Relaxed structures from a DFT study of NH2NH adsorbed on Rh(111) precovered with 1.3 acac per nm²

They can include metastable forms and reference structures, such as a clean host or a free molecule. Learned potentials proposed many of the starting structures, and made any amorphous part.

A slab (C10H17N2O4Rh100), relaxed in rev-vdW-DF2 with the first 50 atoms held:
133
Lattice="13.4753 0 0 -6.7377 11.67 0 0 0 25" pbc="T T F"
Rh 0 1.556 6
Rh 2.695 1.556 6
Rh 5.39 1.556 6
Rh 8.085 1.556 6
Rh 10.78 1.556 6
Rh -1.347 3.89 6
Rh 1.348 3.89 6
Rh 4.043 3.89 6
Rh 6.738 3.89 6
Rh 9.433 3.89 6
Rh -2.695 6.224 6
Rh 0 6.224 6
Rh 2.695 6.224 6
Rh 5.39 6.224 6
Rh 8.085 6.224 6
Rh -4.043 8.558 6
Rh -1.347 8.558 6
Rh 1.348 8.558 6
Rh 4.043 8.558 6
Rh 6.738 8.558 6
Rh -5.39 10.892 6
Rh -2.695 10.892 6
Rh 0 10.892 6
Rh 2.695 10.892 6
Rh 5.39 10.892 6
Rh 1.348 0.778 8.2
Rh 4.043 0.778 8.2
Rh 6.738 0.778 8.2
Rh 9.433 0.778 8.2
Rh 12.128 0.778 8.2
Rh 0 3.112 8.2
Rh 2.695 3.112 8.2
Rh 5.39 3.112 8.2
Rh 8.085 3.112 8.2
Rh 10.78 3.112 8.2
Rh -1.347 5.446 8.2
Rh 1.348 5.446 8.2
Rh 4.043 5.446 8.2
Rh 6.738 5.446 8.2
Rh 9.433 5.446 8.2
Rh -2.695 7.78 8.2
Rh 0 7.78 8.2
Rh 2.695 7.78 8.2
Rh 5.39 7.78 8.2
Rh 8.085 7.78 8.2
Rh -4.043 10.114 8.2
Rh -1.347 10.114 8.2
Rh 1.348 10.114 8.2
Rh 4.043 10.114 8.2
Rh 6.738 10.114 8.2
Rh -5.385 9.334 10.349
Rh -0.001 9.342 10.344
Rh 2.696 9.332 10.347
Rh 2.7 0.002 10.357
Rh 5.395 0.024 10.366
Rh 10.785 0.013 10.377
Rh 1.371 2.317 10.386
Rh 4.042 2.33 10.373
Rh 6.733 2.328 10.384
Rh 9.439 2.339 10.371
Rh 12.128 2.317 10.366
Rh -2.693 4.666 10.362
Rh -0.002 4.653 10.354
Rh 2.695 4.668 10.354
Rh 5.393 4.672 10.358
Rh 8.112 4.652 10.389
Rh -4.027 7.019 10.434
Rh -1.352 6.996 10.352
Rh 1.316 6.98 10.393
Rh 4.034 7.023 10.394
Rh 6.746 6.995 10.355
Rh -2.694 9.342 10.351
Rh 5.39 9.337 10.357
Rh -6.726 11.654 10.407
Rh 1.37 11.668 10.382
Rh 8.078 1.535 12.509
Rh 0.022 1.563 12.512
Rh -1.324 3.871 12.545
Rh 1.367 3.894 12.52
Rh 4.045 3.927 12.517
Rh 6.734 3.912 12.528
Rh 2.676 6.22 12.533
Rh 5.376 6.234 12.532
Rh 8.069 6.216 12.53
Rh 1.297 8.534 12.513
Rh 6.716 8.514 12.506
Rh -1.335 8.587 12.502
Rh -2.672 10.886 12.539
Rh 0 10.881 12.512
Rh 5.402 1.561 12.593
Rh 10.785 1.57 12.565
Rh -0.023 6.216 12.613
Rh -2.701 6.297 12.563
Rh -4.069 8.585 12.607
Rh 4.006 8.558 12.624
Rh 2.651 10.847 12.587
Rh -5.438 10.857 12.551
Rh 5.417 10.91 12.567
Rh 2.708 1.558 12.724
Rh 9.439 3.88 12.724
N 3.558 9.876 14.175
O -1.503 5.891 14.274
O -4.51 10.006 14.273
C -1.69 4.532 14.5
C -3.425 10.851 14.492
O 5.06 1.595 14.62
O 10.616 1.805 14.621
N 4.72 10.647 14.553
C 2.862 0.598 14.661
C 10.335 4.201 14.669
C 3.764 1.7 14.843
C 9.841 2.864 14.829
H 3.01 9.571 14.99
H 4.444 11.552 14.974
H 1.872 0.704 15.125
H 9.737 4.999 15.132
H 8.012 1.756 15.158
H 3.77 3.822 15.236
H 0.311 4.271 15.249
H -2.148 9.268 15.225
H 5.357 10.107 15.153
H -0.78 2.874 15.545
C -0.714 3.97 15.512
C -2.436 10.296 15.496
H -1.539 10.926 15.543
C 8.569 2.604 15.594
H 7.91 3.482 15.618
C 3.343 2.897 15.658
H 2.252 2.994 15.716
H -0.952 4.377 16.513
H -2.912 10.271 16.495
H 8.837 2.326 16.63
H 3.75 2.777 16.678

A slab (C10H17N2O4Rh100), relaxed in rev-vdW-DF2 with the first 50 atoms held:
133
Lattice="13.4753 0 0 -6.7377 11.67 0 0 0 25" pbc="T T F"
Rh 0 1.556 6
Rh 2.695 1.556 6
Rh 5.39 1.556 6
Rh 8.085 1.556 6
Rh 10.78 1.556 6
Rh -1.347 3.89 6
Rh 1.348 3.89 6
Rh 4.043 3.89 6
Rh 6.738 3.89 6
Rh 9.433 3.89 6
Rh -2.695 6.224 6
Rh 0 6.224 6
Rh 2.695 6.224 6
Rh 5.39 6.224 6
Rh 8.085 6.224 6
Rh -4.043 8.558 6
Rh -1.347 8.558 6
Rh 1.348 8.558 6
Rh 4.043 8.558 6
Rh 6.738 8.558 6
Rh -5.39 10.892 6
Rh -2.695 10.892 6
Rh 0 10.892 6
Rh 2.695 10.892 6
Rh 5.39 10.892 6
Rh 1.348 0.778 8.2
Rh 4.043 0.778 8.2
Rh 6.738 0.778 8.2
Rh 9.433 0.778 8.2
Rh 12.128 0.778 8.2
Rh 0 3.112 8.2
Rh 2.695 3.112 8.2
Rh 5.39 3.112 8.2
Rh 8.085 3.112 8.2
Rh 10.78 3.112 8.2
Rh -1.347 5.446 8.2
Rh 1.348 5.446 8.2
Rh 4.043 5.446 8.2
Rh 6.738 5.446 8.2
Rh 9.433 5.446 8.2
Rh -2.695 7.78 8.2
Rh 0 7.78 8.2
Rh 2.695 7.78 8.2
Rh 5.39 7.78 8.2
Rh 8.085 7.78 8.2
Rh -4.043 10.114 8.2
Rh -1.347 10.114 8.2
Rh 1.348 10.114 8.2
Rh 4.043 10.114 8.2
Rh 6.738 10.114 8.2
Rh 1.349 2.328 10.347
Rh -0.007 4.661 10.35
Rh -5.386 9.335 10.348
Rh 2.695 9.331 10.34
Rh 10.783 0.013 10.37
Rh 4.063 2.327 10.373
Rh 6.733 2.323 10.384
Rh 9.434 2.336 10.37
Rh 12.115 2.325 10.359
Rh 8.109 4.648 10.392
Rh 2.699 4.668 10.355
Rh 5.398 4.674 10.359
Rh 10.782 4.662 10.36
Rh -4.022 6.989 10.393
Rh -1.349 7.01 10.361
Rh 1.318 6.981 10.393
Rh 4.039 7.023 10.396
Rh 6.748 6.995 10.36
Rh -2.695 9.347 10.37
Rh -0.004 9.341 10.356
Rh 5.39 9.335 10.361
Rh -4.028 11.66 10.374
Rh -1.341 11.664 10.39
Rh 1.36 11.664 10.392
Rh 6.728 11.659 10.379
Rh 0.024 1.565 12.507
Rh 2.668 1.584 12.501
Rh 8.084 1.56 12.504
Rh -1.322 3.869 12.54
Rh 1.369 3.893 12.515
Rh 4.049 3.912 12.525
Rh 6.729 3.914 12.532
Rh 2.685 6.213 12.535
Rh 5.384 6.242 12.533
Rh 8.08 6.226 12.532
Rh 1.316 8.52 12.499
Rh 6.754 8.539 12.522
Rh -4.072 8.57 12.522
Rh -1.363 8.589 12.535
Rh -5.394 10.881 12.52
Rh 2.686 10.854 12.548
Rh 5.387 1.568 12.616
Rh 10.795 1.568 12.558
Rh -0.024 6.22 12.607
Rh -2.704 6.286 12.563
Rh 4.018 8.557 12.63
Rh 0.039 10.895 12.554
Rh 5.447 10.909 12.578
Rh 9.442 3.881 12.723
Rh -2.724 10.911 12.715
N 3.544 9.895 14.159
O -1.512 5.872 14.278
C -1.692 4.511 14.499
O 5.216 1.126 14.627
O 10.617 1.785 14.617
O 0.115 10.439 14.61
N 4.708 10.654 14.554
C 10.333 4.177 14.673
C 4.248 0.242 14.758
C 9.842 2.84 14.835
C -2.277 10.467 14.783
H 2.652 1.703 14.944
H 2.944 9.648 14.958
C -0.972 9.849 14.954
H 4.434 11.563 14.97
H 9.736 4.972 15.14
H 8.017 1.72 15.166
H 0.32 4.228 15.235
H -3.102 9.887 15.209
H 5.325 10.106 15.166
H 2.171 0.036 15.415
C 2.992 0.765 15.426
H -0.788 2.852 15.547
C -0.71 3.946 15.505
C 8.57 2.572 15.598
H 7.909 3.448 15.624
H 0.023 8.039 15.553
H -1.75 7.997 15.778
C -0.857 8.633 15.834
H 3.246 1.019 16.471
H -0.935 4.362 16.506
H 8.841 2.294 16.634
H -0.733 8.973 16.879

A slab (C10H17N2O4Rh100), relaxed in rev-vdW-DF2 with the first 50 atoms held:
133
Lattice="13.4753 0 0 -6.7377 11.67 0 0 0 25" pbc="T T F"
Rh 0 1.556 6
Rh 2.695 1.556 6
Rh 5.39 1.556 6
Rh 8.085 1.556 6
Rh 10.78 1.556 6
Rh -1.347 3.89 6
Rh 1.348 3.89 6
Rh 4.043 3.89 6
Rh 6.738 3.89 6
Rh 9.433 3.89 6
Rh -2.695 6.224 6
Rh 0 6.224 6
Rh 2.695 6.224 6
Rh 5.39 6.224 6
Rh 8.085 6.224 6
Rh -4.043 8.558 6
Rh -1.347 8.558 6
Rh 1.348 8.558 6
Rh 4.043 8.558 6
Rh 6.738 8.558 6
Rh -5.39 10.892 6
Rh -2.695 10.892 6
Rh 0 10.892 6
Rh 2.695 10.892 6
Rh 5.39 10.892 6
Rh 1.348 0.778 8.2
Rh 4.043 0.778 8.2
Rh 6.738 0.778 8.2
Rh 9.433 0.778 8.2
Rh 12.128 0.778 8.2
Rh 0 3.112 8.2
Rh 2.695 3.112 8.2
Rh 5.39 3.112 8.2
Rh 8.085 3.112 8.2
Rh 10.78 3.112 8.2
Rh -1.347 5.446 8.2
Rh 1.348 5.446 8.2
Rh 4.043 5.446 8.2
Rh 6.738 5.446 8.2
Rh 9.433 5.446 8.2
Rh -2.695 7.78 8.2
Rh 0 7.78 8.2
Rh 2.695 7.78 8.2
Rh 5.39 7.78 8.2
Rh 8.085 7.78 8.2
Rh -4.043 10.114 8.2
Rh -1.347 10.114 8.2
Rh 1.348 10.114 8.2
Rh 4.043 10.114 8.2
Rh 6.738 10.114 8.2
Rh 4.043 2.334 10.348
Rh -1.352 6.998 10.345
Rh 4.04 7.008 10.349
Rh 10.793 0.012 10.389
Rh 1.337 2.326 10.35
Rh 6.744 2.331 10.35
Rh 9.435 2.339 10.369
Rh 12.112 2.319 10.365
Rh -0.005 4.663 10.352
Rh 2.691 4.67 10.352
Rh 5.4 4.672 10.352
Rh 8.106 4.668 10.418
Rh 10.781 4.662 10.358
Rh 1.319 6.992 10.398
Rh 6.749 7.005 10.376
Rh 9.428 6.976 10.396
Rh -2.7 9.33 10.353
Rh 0.001 9.341 10.352
Rh 2.703 9.344 10.367
Rh 5.411 9.33 10.406
Rh 8.083 9.33 10.357
Rh 6.732 11.646 10.417
Rh -4.049 11.663 10.353
Rh -1.373 11.655 10.402
Rh 1.365 11.663 10.384
Rh 0.009 1.585 12.514
Rh 2.703 1.613 12.513
Rh 5.385 1.578 12.525
Rh 8.045 1.557 12.51
Rh -1.317 3.886 12.548
Rh 1.368 3.893 12.515
Rh 4.046 3.899 12.525
Rh 6.713 3.88 12.524
Rh 2.68 6.215 12.526
Rh 5.356 6.205 12.513
Rh -2.665 6.304 12.53
Rh 4.031 8.51 12.506
Rh -4.027 8.572 12.532
Rh -1.316 8.607 12.505
Rh 1.35 8.567 12.531
Rh -0.007 10.9 12.533
Rh 10.781 1.598 12.575
Rh -0.009 6.241 12.611
Rh 8.089 6.227 12.581
Rh -2.714 10.919 12.612
Rh 2.695 10.88 12.612
Rh 5.358 10.871 12.631
Rh -5.384 10.974 12.555
Rh 9.442 3.893 12.704
Rh 6.752 8.553 12.703
O -1.445 5.946 14.258
O -4.17 10.593 14.264
C -1.676 4.593 14.49
C -4.367 9.236 14.492
O 10.475 1.918 14.625
C 10.336 4.33 14.634
O 7.876 6.517 14.608
C 7.654 8.922 14.648
N 4.787 10.845 14.597
N 3.346 10.891 14.612
C 9.759 3.031 14.797
C 7.136 7.596 14.816
H 11.811 0.102 14.949
H 9.761 0.112 15.027
H 9.753 5.168 15.039
H 7.048 9.729 15.082
H 2.975 10.066 15.094
H 7.874 2.045 15.194
H 5.295 6.533 15.197
H -2.355 8.885 15.201
H 0.31 4.213 15.251
C -0.736 3.994 15.514
C -3.392 8.657 15.493
H -0.874 2.907 15.578
C 8.485 2.874 15.591
H 7.885 3.795 15.58
C 5.871 7.381 15.606
H -3.51 7.569 15.569
H 5.247 8.285 15.617
H -0.948 4.442 16.503
H -3.582 9.111 16.483
H 8.749 2.632 16.637
H 6.15 7.121 16.644

A slab (C10H17N2O4Rh100), relaxed in rev-vdW-DF2 with the first 50 atoms held:
133
Lattice="13.4753 0 0 -6.7377 11.67 0 0 0 25" pbc="T T F"
Rh 0 1.556 6
Rh 2.695 1.556 6
Rh 5.39 1.556 6
Rh 8.085 1.556 6
Rh 10.78 1.556 6
Rh -1.347 3.89 6
Rh 1.348 3.89 6
Rh 4.043 3.89 6
Rh 6.738 3.89 6
Rh 9.433 3.89 6
Rh -2.695 6.224 6
Rh 0 6.224 6
Rh 2.695 6.224 6
Rh 5.39 6.224 6
Rh 8.085 6.224 6
Rh -4.043 8.558 6
Rh -1.347 8.558 6
Rh 1.348 8.558 6
Rh 4.043 8.558 6
Rh 6.738 8.558 6
Rh -5.39 10.892 6
Rh -2.695 10.892 6
Rh 0 10.892 6
Rh 2.695 10.892 6
Rh 5.39 10.892 6
Rh 1.348 0.778 8.2
Rh 4.043 0.778 8.2
Rh 6.738 0.778 8.2
Rh 9.433 0.778 8.2
Rh 12.128 0.778 8.2
Rh 0 3.112 8.2
Rh 2.695 3.112 8.2
Rh 5.39 3.112 8.2
Rh 8.085 3.112 8.2
Rh 10.78 3.112 8.2
Rh -1.347 5.446 8.2
Rh 1.348 5.446 8.2
Rh 4.043 5.446 8.2
Rh 6.738 5.446 8.2
Rh 9.433 5.446 8.2
Rh -2.695 7.78 8.2
Rh 0 7.78 8.2
Rh 2.695 7.78 8.2
Rh 5.39 7.78 8.2
Rh 8.085 7.78 8.2
Rh -4.043 10.114 8.2
Rh -1.347 10.114 8.2
Rh 1.348 10.114 8.2
Rh 4.043 10.114 8.2
Rh 6.738 10.114 8.2
Rh 1.343 2.335 10.349
Rh -1.352 6.996 10.346
Rh 8.086 0.001 10.357
Rh 10.782 0.003 10.405
Rh 4.048 2.332 10.353
Rh 6.742 2.333 10.351
Rh 9.437 2.337 10.368
Rh 12.108 2.316 10.369
Rh -0.002 4.67 10.354
Rh 2.69 4.682 10.357
Rh 5.398 4.674 10.354
Rh 8.105 4.667 10.418
Rh 10.781 4.659 10.355
Rh 1.318 7.013 10.436
Rh 4.038 7.007 10.354
Rh 6.749 7.003 10.377
Rh 9.427 6.973 10.397
Rh -2.701 9.33 10.352
Rh 0.002 9.34 10.353
Rh 2.7 9.337 10.359
Rh 5.413 9.321 10.389
Rh 8.086 9.327 10.356
Rh -1.355 11.646 10.436
Rh -6.722 11.653 10.386
Rh -4.036 11.666 10.351
Rh 0.012 1.58 12.514
Rh 2.701 1.613 12.512
Rh 5.391 1.57 12.53
Rh 8.05 1.574 12.501
Rh -1.322 3.873 12.543
Rh 1.369 3.895 12.515
Rh 4.045 3.903 12.529
Rh 6.707 3.883 12.523
Rh 2.682 6.237 12.535
Rh 5.354 6.211 12.515
Rh -2.677 6.283 12.535
Rh 4.054 8.539 12.52
Rh -4.041 8.568 12.533
Rh -1.367 8.572 12.495
Rh 5.408 10.89 12.519
Rh 10.788 1.556 12.61
Rh -0.019 6.227 12.614
Rh 8.084 6.224 12.582
Rh 1.328 8.577 12.623
Rh -2.722 10.915 12.604
Rh -0.024 10.879 12.621
Rh 2.744 10.906 12.555
Rh -5.387 10.974 12.56
Rh 9.442 3.88 12.692
Rh 6.74 8.563 12.732
N 0.917 9.889 14.195
O -1.461 5.898 14.273
O -4.179 10.593 14.267
C -1.692 4.542 14.491
C -4.372 9.233 14.491
O 10.384 1.847 14.624
C 10.32 4.278 14.631
O 7.885 6.517 14.614
N 2.134 10.584 14.553
C 7.651 8.919 14.666
C 9.724 2.983 14.804
C 7.139 7.589 14.828
H 9.745 5.119 15.043
H 0.394 9.57 15.021
H 1.965 11.471 15.047
H 7.068 9.726 15.131
H 2.774 9.979 15.082
H 7.788 2.091 15.18
H 0.293 4.137 15.245
H 5.311 6.506 15.216
H -2.358 8.884 15.186
C -0.754 3.922 15.505
C -3.393 8.657 15.491
H -0.901 2.835 15.551
C 8.443 2.876 15.598
H 7.888 3.824 15.607
C 5.885 7.35 15.634
H -3.507 7.569 15.568
H 5.244 8.241 15.668
H -0.963 4.356 16.501
H -3.574 9.115 16.481
H 8.696 2.597 16.637
H 6.182 7.077 16.663
